Relaxed structures from a DFT study of these cases:
- a Si dangling bond (backed by two N and one O) with As in place of the Si near the interface of SiO2 on Si3N4
- a Si dangling bond (backed by two N and one O) near the interface of SiO2 on Si3N4

They can include metastable forms and reference structures, such as a clean host or a free molecule. Learned potentials proposed many of the starting structures, and made any amorphous part.

A periodic cell (AsH10N81O75Si96, charge -2), relaxed in r2SCAN:
263
Lattice="11.3 0 0 0 11.3 0 0.0291 0.0511 25.4063" pbc="T T T"
As 9.363 1.761 0.125
O 6.333 10.147 0.138
O 0.875 3.426 0.175
Si 6.903 8.633 0.248
N 1.824 6.475 0.298
Si 3.235 9.74 0.284
O 10.526 10.598 0.276
O 8.998 5.93 0.362
N 10.742 7.871 0.418
O 5.041 5.972 0.818
N 4.216 8.386 0.811
N 1.697 9.271 0.83
Si 1.273 1.966 0.863
Si 6.126 4.803 1.103
N 3.795 11.133 1.075
N 8.394 2.989 1.254
Si 3.473 3.769 1.255
Si 5.529 10.941 1.256
Si 10.027 6.624 1.397
N 6.199 1.106 1.541
O 2.714 2.377 1.589
N 5.082 3.563 1.752
N 6.666 7.97 1.837
Si 10.575 11.219 1.821
Si 1.544 6.099 1.897
N 9.008 0.461 1.998
Si 7.766 1.541 1.982
N 11.213 5.508 1.979
N 0.53 1.115 2.157
N 2.716 4.915 2.282
N 7.181 5.249 2.408
Si 5.069 8.445 2.359
Si 1.319 9.208 2.52
Si 5.54 2.19 2.705
Si 8.12 3.816 2.706
N 11.049 9.859 2.802
N 5.244 10.081 2.793
Si 7.43 6.893 2.93
N 9.178 7.107 2.905
H 10.301 9.185 2.932
Si 3.79 11.041 2.86
N 1.501 7.547 3.027
N 7.108 2.528 3.377
Si 11.002 4.635 3.431
H 3.623 6.952 3.451
N 2.394 10.218 3.467
N 4.332 1.272 3.646
N 0.91 3.475 3.75
N 9.527 3.872 3.713
N 4.425 7.518 3.68
H 9.686 1.407 3.797
Si 0.676 1.765 3.779
Si 2.42 4.26 3.812
N 10.45 1.342 4.462
Si 9.683 6.715 4.535
N 11.196 6.014 4.641
N 6.848 7.342 4.578
N 2.465 5.695 4.697
Si 1.37 6.933 4.67
N 1.934 1.172 4.879
N 3.449 3.535 4.986
Si 1.886 10.744 5.041
Si 3.517 1.87 5.075
H 7.431 2.449 5.143
Si 5.262 7.21 5.136
N 8.498 5.542 5.165
Si 9.063 3.975 5.401
N 0.338 10.399 5.662
Si 10.299 0.32 5.754
N 9.276 7.787 5.85
N 8.052 2.706 5.935
Si 3.321 4.994 5.934
Si 7.808 6.827 5.923
N 4.877 5.677 6.026
N 1.871 7.706 6.186
N 3.072 10.159 6.207
H 10.941 4.876 6.292
N 8.934 10.693 6.273
H 5.557 10.694 6.404
N 5.079 8.285 6.544
N 10.243 4.202 6.593
N 4.161 1.546 6.684
Si 3.362 8.537 6.762
Si 9.302 9.091 6.881
Si 4.278 11.143 6.943
N 10.759 0.858 7.295
N 2.282 5.174 7.357
Si 5.802 5.278 7.427
N 7.016 6.56 7.408
Si 0.379 10.641 7.353
Si 7.473 2.493 7.516
N 6.068 3.548 7.656
Si 1.836 6.804 7.709
Si 7.994 10.905 7.738
Si 6.337 8.144 7.837
N 7.705 9.174 7.753
N 6.806 0.872 7.914
N 10.77 9.303 7.955
Si 4.677 2.553 8.073
N 1.643 0.203 8.153
Si 10.273 3.782 8.202
N 0.608 3.15 8.294
N 3.172 7.702 8.307
Si 0.542 1.488 8.405
N 8.931 2.72 8.495
Si 1.971 4.072 8.619
N 4.228 10.841 8.684
N 4.908 5.55 8.848
N 3.282 3.105 8.891
N 0.6 6.965 8.936
Si 5.672 0.372 9.222
N 8.882 11.182 9.193
Si 0.252 8.617 9.293
Si 4.297 7.026 9.426
Si 2.614 10.963 9.429
N 10.235 4.859 9.549
N 5.621 8.155 9.463
Si 9.408 1.481 9.588
H 5.277 4.992 9.609
N 5.104 1.857 9.708
N 1.711 9.547 9.878
N 11.093 1.27 9.976
H 9.345 4.919 10.021
N 1.711 4.836 10.161
Si 0.25 5.746 10.18
N 6.47 10.659 10.307
Si 3.578 2.298 10.413
N 2.426 0.991 10.676
Si 8.057 11.191 10.679
Si 5.871 9.145 10.837
N 10.908 8.695 10.89
N 8.446 1.592 10.995
N 3.863 6.499 11.03
H 8.796 7.063 11.034
Si 2.927 5.024 11.345
Si 0.66 0.867 11.373
Si 1.179 9.218 11.467
N 3.668 3.476 11.72
N 11.163 6.255 11.827
Si 9.976 7.551 11.761
O 7.041 8.748 11.937
N 4.47 9.179 11.916
N 8.704 10.762 12.244
Si 3.765 7.64 12.313
N 0.951 10.68 12.286
N 2.036 8.014 12.406
Si 9.085 1.176 12.504
N 10.79 1.601 12.613
O 2.229 5.414 12.779
O 5.61 4.734 12.936
Si 1.146 6.613 12.928
Si 7.438 9.941 13.014
N 6.088 11.066 13.048
Si 4.522 3.537 13.264
N 9.612 8.167 13.322
Si 4.613 10.242 13.32
H 10.183 8.984 13.522
O 3.269 11.131 13.536
O 5.406 2.244 13.613
O 8.041 1.637 13.693
N 4.661 7.048 13.753
Si 1.705 10.749 13.808
Si 6.015 5.96 13.915
O 7.463 6.751 13.889
Si 6.507 1.144 13.975
Si 0.122 1.889 14.152
O 1.2 3.084 14.222
O 0.824 6.878 14.511
Si 8.416 7.939 14.529
O 0.93 0.569 14.638
O 3.603 3.746 14.635
O 1.522 9.422 14.684
N 7.566 9.44 14.67
N 4.845 9.536 14.904
O 10.264 2.173 15.221
Si 4.518 7.906 15.25
O 6.21 5.154 15.321
O 6.385 0.527 15.489
Si 2.253 3.291 15.456
Si 1.525 8.012 15.46
Si 6.268 10.188 15.662
O 3.045 7.607 15.824
O 9.126 7.733 15.963
O 2.44 1.873 16.279
O 5.625 7.376 16.342
O 1.536 4.359 16.495
Si 6.327 5.94 16.729
Si 10.251 1.978 16.823
O 10.514 5.771 16.867
O 0.821 8.235 16.884
O 8.753 1.537 17.163
O 0.101 0.948 17.273
O 7.822 6.087 17.345
Si 9.308 6.772 17.254
O 6.089 9.965 17.269
Si 1.709 0.892 17.413
Si 0.225 4.651 17.468
O 1.992 10.566 17.493
O 10.59 3.347 17.571
O 5.463 5.07 17.738
Si 1.236 9.24 18.111
O 4.656 2.783 18.538
Si 7.974 1.769 18.557
O 7.271 3.23 18.591
O 6.826 0.689 18.688
O 9.671 7.509 18.658
O 11.106 9.696 18.726
Si 5.807 10.77 18.67
O 2.244 1.562 18.784
Si 5.802 3.897 18.795
O 4.362 0.167 18.883
O 0.605 5.064 18.959
O 2.119 8.377 19.182
Si 3.783 1.639 19.297
Si 9.994 8.844 19.553
O 9.058 1.465 19.698
O 8.573 9.575 19.761
O 6.054 9.822 19.961
O 5.802 4.662 20.201
O 3.837 6.52 20.219
Si 2.523 7.452 20.492
Si 0.762 4.955 20.586
O 3.82 2.059 20.844
O 1.87 3.803 20.782
O 1.312 6.457 20.934
Si 7.402 9.832 20.877
O 10.628 8.731 21.043
Si 4.851 5.599 21.126
Si 9.001 0.986 21.254
O 10.661 4.539 21.329
O 7.689 11.322 21.492
O 10.268 11.342 21.573
Si 3.074 3.238 21.719
O 2.922 8.46 21.7
O 9.006 2.409 22.008
O 4.053 4.51 22.008
O 5.798 6.568 21.977
O 7.324 8.693 22.017
Si 10.876 9.951 22.133
O 1.157 10.253 22.311
Si 10.084 3.532 22.519
Si 6.835 7.393 22.899
Si 2.222 9.21 22.949
O 2.625 2.53 23.055
O 11.295 2.679 23.091
O 8.096 6.446 23.275
O 1.547 4.74 23.519
O 10.153 9.448 23.475
O 9.306 4.286 23.722
O 1.283 8.161 23.756
Si 1.322 2.921 24.012
O 3.715 6.592 23.989
O 3.269 9.814 24.033
N 6.139 7.795 24.401
Si 8.327 5.335 24.461
Si 2.556 5.505 24.492
O 1.469 1.346 24.819
O 6.915 4.749 25.033
O 3.445 4.291 25.134
Si 4.722 7.177 25.139
Si 9.981 9.275 25.077
O 8.466 8.866 25.312
Si 1.096 7.984 25.351

A periodic cell (AsH10N81O75Si96, charge -2), relaxed in r2SCAN:
263
Lattice="11.3 0 0 0 11.3 0 0.0291 0.0511 25.4063" pbc="T T T"
Si 6.838 8.61 0.239
O 6.288 10.136 0.161
N 1.74 6.493 0.327
Si 3.212 9.738 0.307
O 8.988 5.945 0.414
O 10.25 10.685 0.423
N 10.685 7.938 0.457
O 11.108 3.346 0.76
O 4.989 5.909 0.753
N 4.145 8.354 0.835
N 1.646 9.311 0.833
Si 0.895 2.158 0.991
Si 6.093 4.761 1.066
N 3.777 11.156 1.069
Si 3.385 3.779 1.315
Si 5.52 10.941 1.296
Si 9.98 6.67 1.435
N 8.403 2.851 1.465
N 6.247 1.075 1.605
O 2.388 2.532 1.611
N 5.007 3.506 1.715
N 6.6 7.948 1.832
Si 1.516 6.165 1.959
Si 10.354 11.148 2.015
N 11.192 5.615 2.055
N 0.334 1.079 2.2
Si 7.816 1.409 2.216
N 2.689 4.972 2.325
N 7.091 5.235 2.423
Si 5.016 8.434 2.377
Si 1.284 9.23 2.539
N 8.851 0.22 2.591
Si 5.514 2.175 2.705
Si 8.011 3.819 2.807
N 5.179 10.071 2.807
Si 7.365 6.883 2.94
N 9.107 7.114 2.939
N 11.012 9.791 2.868
Si 3.74 11.055 2.858
N 1.511 7.585 3.07
H 10.296 9.109 3.089
N 7.013 2.545 3.473
Si 10.94 4.671 3.451
H 3.551 6.984 3.488
N 2.345 10.254 3.471
N 4.258 1.294 3.615
N 9.464 3.917 3.745
N 4.381 7.512 3.701
H 9.643 1.208 3.848
Si 0.576 1.783 3.82
N 0.84 3.499 3.771
Si 2.349 4.285 3.845
N 10.381 1.411 4.559
Si 9.623 6.731 4.566
N 6.796 7.341 4.592
N 2.4 5.71 4.739
N 11.144 6.054 4.68
Si 1.321 6.961 4.709
N 1.879 1.193 4.882
N 3.395 3.55 4.995
Si 3.465 1.884 5.067
Si 1.841 10.765 5.054
H 7.393 2.474 5.188
N 8.446 5.552 5.209
Si 5.215 7.213 5.158
Si 9.034 3.991 5.443
N 0.304 10.409 5.692
Si 10.263 0.337 5.802
Si 7.754 6.842 5.947
N 9.218 7.804 5.877
N 8.026 2.724 5.977
Si 3.278 5.001 5.956
N 4.833 5.681 6.049
N 1.831 7.725 6.222
N 3.042 10.172 6.206
H 10.899 4.92 6.334
N 8.906 10.7 6.309
H 5.536 10.705 6.396
N 10.215 4.23 6.631
N 5.038 8.296 6.562
N 4.131 1.553 6.672
Si 3.325 8.553 6.783
Si 9.263 9.098 6.912
Si 4.256 11.15 6.934
N 10.725 0.853 7.348
N 2.25 5.179 7.383
Si 5.763 5.283 7.446
N 6.966 6.573 7.433
Si 0.347 10.639 7.383
Si 7.448 2.504 7.55
N 6.037 3.555 7.676
Si 1.808 6.809 7.735
N 7.663 9.185 7.783
Si 7.963 10.914 7.758
N 6.777 0.879 7.931
Si 6.295 8.157 7.857
N 10.74 9.298 7.984
Si 4.65 2.551 8.07
N 1.621 0.201 8.17
Si 10.247 3.786 8.233
N 0.58 3.149 8.321
N 3.144 7.707 8.329
Si 0.523 1.486 8.433
N 8.906 2.726 8.533
Si 1.945 4.07 8.637
N 4.208 10.842 8.678
N 3.252 3.094 8.891
N 4.869 5.55 8.869
N 0.578 6.961 8.966
Si 5.646 0.372 9.228
N 8.851 11.186 9.213
Si 0.231 8.614 9.315
Si 4.268 7.029 9.443
Si 2.6 10.961 9.436
N 5.585 8.162 9.482
Si 9.391 1.478 9.614
N 10.216 4.857 9.586
H 5.243 4.991 9.627
N 5.081 1.856 9.709
N 1.698 9.546 9.894
N 11.078 1.261 10.004
H 9.335 4.899 10.076
N 1.698 4.829 10.185
Si 0.237 5.739 10.207
N 6.437 10.665 10.328
Si 3.563 2.297 10.413
N 2.417 0.987 10.69
Si 8.027 11.191 10.693
N 10.905 8.692 10.918
Si 5.844 9.147 10.853
N 8.43 1.586 11.028
N 3.85 6.499 11.049
H 8.791 7.062 11.069
Si 0.659 0.848 11.387
Si 2.921 5.021 11.36
Si 1.181 9.206 11.485
N 3.694 3.484 11.709
Si 9.978 7.547 11.787
N 11.156 6.246 11.856
O 7.017 8.731 11.945
N 4.45 9.182 11.942
N 8.691 10.736 12.242
Si 3.762 7.634 12.333
N 0.966 10.667 12.308
N 2.032 8.001 12.426
Si 9.086 1.142 12.52
N 10.78 1.562 12.627
O 2.226 5.4 12.799
O 5.667 4.742 12.907
Si 1.145 6.6 12.948
Si 7.428 9.921 13.016
N 6.084 11.05 13.072
Si 4.587 3.536 13.222
N 9.635 8.171 13.347
Si 4.601 10.24 13.348
H 10.188 9.005 13.524
O 5.473 2.247 13.579
O 3.264 11.139 13.586
O 8.08 1.582 13.748
N 4.68 7.034 13.759
Si 1.701 10.728 13.838
Si 6.047 5.958 13.908
O 7.493 6.755 13.909
Si 6.528 1.123 13.996
Si 0.154 1.858 14.138
O 1.345 2.941 14.061
O 0.832 6.861 14.533
O 3.68 3.735 14.599
Si 8.441 7.947 14.55
O 0.863 0.5 14.683
O 1.558 9.393 14.705
N 7.575 9.434 14.671
N 4.847 9.518 14.925
O 10.387 2.32 15.238
Si 2.315 3.231 15.341
O 6.243 5.138 15.308
Si 4.535 7.882 15.26
O 6.375 0.511 15.511
Si 1.548 7.985 15.479
Si 6.284 10.164 15.661
O 3.066 7.569 15.841
O 9.146 7.77 15.994
O 2.474 1.841 16.221
O 1.528 4.323 16.287
O 5.651 7.353 16.342
Si 6.372 5.927 16.713
Si 10.319 2.037 16.827
O 10.527 5.757 16.788
O 0.846 8.209 16.906
O 8.804 1.599 17.096
Si 9.35 6.765 17.248
O 0.133 0.966 17.277
Si 0.299 4.667 17.326
O 7.867 6.076 17.331
O 6.162 9.893 17.263
Si 1.742 0.876 17.369
O 1.999 10.55 17.475
O 10.685 3.375 17.63
O 5.53 5.054 17.736
Si 1.272 9.223 18.121
O 4.75 2.736 18.412
Si 8.03 1.73 18.505
O 6.881 0.649 18.622
O 7.342 3.195 18.617
Si 5.882 10.712 18.648
O 2.329 1.543 18.725
O 0.895 5.168 18.718
O 9.752 7.449 18.672
O 4.427 0.106 18.807
Si 5.866 3.861 18.764
O 11.154 9.652 18.78
Si 3.885 1.595 19.176
O 2.198 8.387 19.179
O 9.133 1.334 19.601
Si 10.041 8.783 19.594
O 8.603 9.482 19.78
O 6.1 9.79 19.961
O 5.808 4.595 20.186
O 3.915 6.526 20.221
Si 0.899 4.945 20.327
Si 2.589 7.444 20.476
O 2.016 3.811 20.606
O 3.984 2.042 20.72
O 10.763 4.428 20.883
O 1.379 6.415 20.86
Si 7.437 9.757 20.901
Si 4.915 5.581 21.119
O 10.647 8.698 21.105
Si 9.039 0.932 21.176
Si 3.201 3.213 21.534
O 7.738 11.271 21.468
O 10.314 11.326 21.556
O 2.929 8.423 21.723
O 9.007 2.405 21.836
O 4.083 4.494 21.993
O 5.863 6.505 21.995
O 7.348 8.635 22.052
Si 10.103 3.588 22.158
Si 10.895 9.945 22.168
O 1.182 10.245 22.326
O 2.649 2.467 22.824
O 11.32 2.724 22.77
Si 6.865 7.33 22.977
Si 2.221 9.177 22.964
O 9.41 4.62 23.128
O 8.051 6.429 23.508
Si 1.345 2.949 23.642
O 10.194 9.55 23.553
O 1.427 4.639 23.672
O 1.26 8.144 23.767
O 3.631 6.543 23.995
O 3.248 9.805 24.052
N 6.029 7.829 24.382
Si 8.506 5.103 24.506
Si 2.481 5.51 24.569
O 1.318 1.869 24.85
O 6.947 4.633 25.064
Si 4.663 7.164 25.133
Si 9.892 9.336 25.138
O 3.277 4.238 25.178
O 8.387 8.839 25.242
As 9.452 2.939 25.376
Si 1.026 8.022 25.368

A periodic cell (AsH10N81O75Si96, charge -1, net moment 1 μB), relaxed in r2SCAN:
263
Lattice="11.3 0 0 0 11.3 0 0.0291 0.0511 25.4063" pbc="T T T"
O 6.346 10.159 0.136
As 9.414 1.91 0.219
O 0.861 3.358 0.202
Si 6.914 8.638 0.237
N 1.83 6.47 0.303
Si 3.24 9.743 0.277
O 10.571 10.603 0.253
O 8.995 5.936 0.363
N 10.751 7.873 0.411
O 5.034 5.976 0.812
N 4.224 8.392 0.801
N 1.706 9.267 0.836
Si 1.372 1.919 0.854
Si 6.127 4.825 1.098
N 3.805 11.135 1.079
N 8.38 2.99 1.281
Si 3.495 3.78 1.259
Si 5.534 10.928 1.266
Si 10.031 6.632 1.391
N 6.236 1.082 1.587
O 2.774 2.364 1.591
N 5.109 3.561 1.745
N 9.074 0.563 1.793
N 6.669 7.974 1.826
Si 10.62 11.168 1.813
Si 1.542 6.089 1.898
N 11.205 5.499 1.973
N 0.552 1.091 2.115
Si 7.771 1.543 2.082
N 2.713 4.901 2.283
N 7.177 5.268 2.41
Si 5.067 8.433 2.353
Si 1.333 9.188 2.523
Si 5.526 2.187 2.712
Si 8.097 3.856 2.744
N 11.043 9.828 2.802
N 5.247 10.069 2.796
Si 7.432 6.919 2.934
N 9.183 7.123 2.897
H 10.303 9.146 2.936
Si 3.794 11.028 2.868
N 1.497 7.532 3.027
N 7.103 2.546 3.397
Si 10.999 4.634 3.433
H 3.629 6.928 3.443
N 2.394 10.207 3.465
N 4.342 1.264 3.648
N 0.898 3.457 3.731
N 9.52 3.852 3.722
N 4.426 7.503 3.668
Si 0.688 1.744 3.758
Si 2.412 4.247 3.815
H 9.693 1.813 4.033
N 10.461 1.286 4.415
Si 9.684 6.729 4.53
N 11.187 6.006 4.633
N 6.845 7.365 4.571
N 2.454 5.681 4.694
Si 1.369 6.924 4.676
N 1.943 1.159 4.848
N 3.446 3.527 4.979
Si 1.888 10.733 5.045
Si 3.519 1.863 5.08
N 8.479 5.557 5.127
Si 5.258 7.21 5.135
H 7.418 2.471 5.184
Si 9.051 4.01 5.429
N 0.331 10.411 5.648
Si 10.291 0.318 5.752
N 9.28 7.789 5.844
N 8.068 2.712 5.948
Si 3.319 4.99 5.935
Si 7.804 6.841 5.915
N 4.878 5.67 6.012
N 1.866 7.702 6.181
N 3.071 10.154 6.203
H 10.909 4.936 6.329
N 8.927 10.693 6.267
H 5.553 10.689 6.399
N 5.074 8.281 6.538
N 10.215 4.255 6.62
N 4.158 1.54 6.678
Si 3.36 8.531 6.765
Si 9.302 9.093 6.883
Si 4.277 11.137 6.945
N 10.752 0.86 7.29
Si 0.373 10.645 7.35
N 2.281 5.171 7.351
Si 5.8 5.275 7.421
N 7.015 6.558 7.395
Si 7.474 2.491 7.535
N 6.067 3.544 7.644
Si 1.832 6.799 7.711
N 7.704 9.169 7.744
Si 7.991 10.903 7.741
Si 6.335 8.141 7.84
N 6.803 0.872 7.91
N 10.771 9.3 7.942
N 1.639 0.205 8.142
Si 4.674 2.551 8.074
Si 10.266 3.789 8.223
N 0.6 3.154 8.28
N 3.169 7.696 8.303
Si 0.537 1.491 8.402
N 8.933 2.717 8.501
Si 1.967 4.07 8.619
N 4.223 10.839 8.68
N 4.906 5.549 8.839
N 3.276 3.1 8.884
N 0.591 6.96 8.927
Si 5.668 0.369 9.223
N 8.881 11.177 9.191
Si 0.247 8.614 9.29
Si 4.296 7.022 9.427
Si 2.606 10.964 9.426
N 5.62 8.152 9.458
Si 9.408 1.474 9.594
N 10.227 4.862 9.565
H 5.273 4.988 9.6
N 5.101 1.856 9.702
N 1.704 9.546 9.868
N 11.092 1.27 9.971
H 9.362 4.865 10.084
N 1.711 4.838 10.155
Si 0.249 5.747 10.187
N 6.47 10.653 10.299
Si 3.574 2.296 10.413
N 2.422 0.99 10.667
Si 8.055 11.185 10.681
Si 5.87 9.142 10.839
N 10.904 8.692 10.884
N 8.443 1.587 10.993
N 3.863 6.497 11.026
H 8.793 7.058 11.034
Si 2.926 5.022 11.345
Si 0.655 0.864 11.374
Si 1.176 9.215 11.463
N 3.665 3.474 11.716
N 11.163 6.256 11.828
Si 9.971 7.549 11.762
O 7.044 8.745 11.932
N 4.469 9.177 11.911
N 8.704 10.759 12.242
Si 3.765 7.639 12.313
N 0.95 10.678 12.28
N 2.035 8.012 12.398
Si 9.084 1.174 12.505
N 10.789 1.6 12.609
O 2.228 5.412 12.776
O 5.603 4.733 12.935
Si 1.146 6.612 12.929
Si 7.438 9.937 13.015
N 6.089 11.063 13.042
Si 4.519 3.534 13.265
N 9.609 8.165 13.321
Si 4.613 10.242 13.318
H 10.185 8.975 13.529
O 3.268 11.13 13.526
O 5.402 2.24 13.607
O 8.039 1.637 13.689
N 4.657 7.049 13.751
Si 1.706 10.746 13.804
Si 6.01 5.957 13.916
O 7.458 6.747 13.888
Si 6.505 1.143 13.971
Si 0.12 1.887 14.152
O 1.191 3.087 14.226
O 0.825 6.877 14.51
Si 8.412 7.935 14.528
O 0.932 0.568 14.632
O 3.597 3.741 14.633
O 1.523 9.42 14.679
N 7.565 9.437 14.669
N 4.843 9.538 14.902
O 10.256 2.159 15.217
Si 4.516 7.908 15.249
O 6.199 5.153 15.323
O 6.384 0.526 15.485
Si 2.249 3.289 15.457
Si 1.526 8.012 15.459
Si 6.269 10.187 15.659
O 3.045 7.608 15.827
O 9.124 7.73 15.96
O 2.437 1.871 16.279
O 5.626 7.381 16.339
O 1.535 4.358 16.5
Si 6.321 5.944 16.727
Si 10.247 1.97 16.82
O 10.512 5.769 16.868
O 0.818 8.234 16.881
O 8.752 1.526 17.169
O 0.098 0.942 17.273
O 7.817 6.085 17.344
Si 9.303 6.768 17.25
O 6.094 9.969 17.268
Si 1.707 0.889 17.41
Si 0.219 4.645 17.463
O 1.993 10.564 17.494
O 10.584 3.342 17.564
O 5.455 5.083 17.744
Si 1.234 9.239 18.106
O 4.649 2.786 18.533
Si 7.968 1.776 18.554
O 7.264 3.235 18.579
O 6.828 0.69 18.708
O 9.665 7.506 18.656
O 11.105 9.698 18.723
Si 5.807 10.772 18.666
O 2.239 1.56 18.785
Si 5.795 3.9 18.787
O 4.362 0.167 18.877
O 0.591 5.054 18.961
O 2.108 8.373 19.185
Si 3.78 1.637 19.287
Si 9.992 8.842 19.541
O 9.05 1.498 19.71
O 8.575 9.582 19.759
O 6.051 9.822 19.959
O 5.794 4.649 20.205
O 3.833 6.517 20.218
Si 2.516 7.446 20.486
Si 0.755 4.948 20.581
O 3.821 2.056 20.839
O 1.856 3.793 20.793
O 1.31 6.446 20.941
Si 7.4 9.834 20.866
O 10.626 8.728 21.036
Si 4.844 5.593 21.119
Si 8.998 0.985 21.248
O 10.659 4.525 21.345
O 7.692 11.318 21.5
O 10.271 0.047 21.566
Si 3.075 3.232 21.707
O 2.92 8.451 21.7
O 4.04 4.513 22.011
O 5.793 6.557 21.982
O 7.323 8.694 22.011
O 8.999 2.387 22.052
Si 10.876 9.95 22.113
O 1.155 10.252 22.31
Si 10.082 3.522 22.526
Si 6.834 7.394 22.88
Si 2.222 9.21 22.94
O 2.628 2.533 23.053
O 11.281 2.665 23.125
O 8.1 6.449 23.266
O 10.15 9.452 23.462
O 1.527 4.721 23.56
O 9.307 4.277 23.744
O 1.29 8.162 23.759
Si 1.329 2.918 24.007
O 3.716 6.587 23.987
O 3.268 9.817 24.031
N 6.152 7.795 24.395
Si 8.331 5.351 24.451
Si 2.56 5.503 24.494
O 1.501 1.313 24.805
O 6.929 4.745 25.043
O 3.444 4.283 25.137
Si 4.727 7.186 25.125
Si 10 9.277 25.059
Si 1.107 7.982 25.35
O 8.482 8.898 25.334
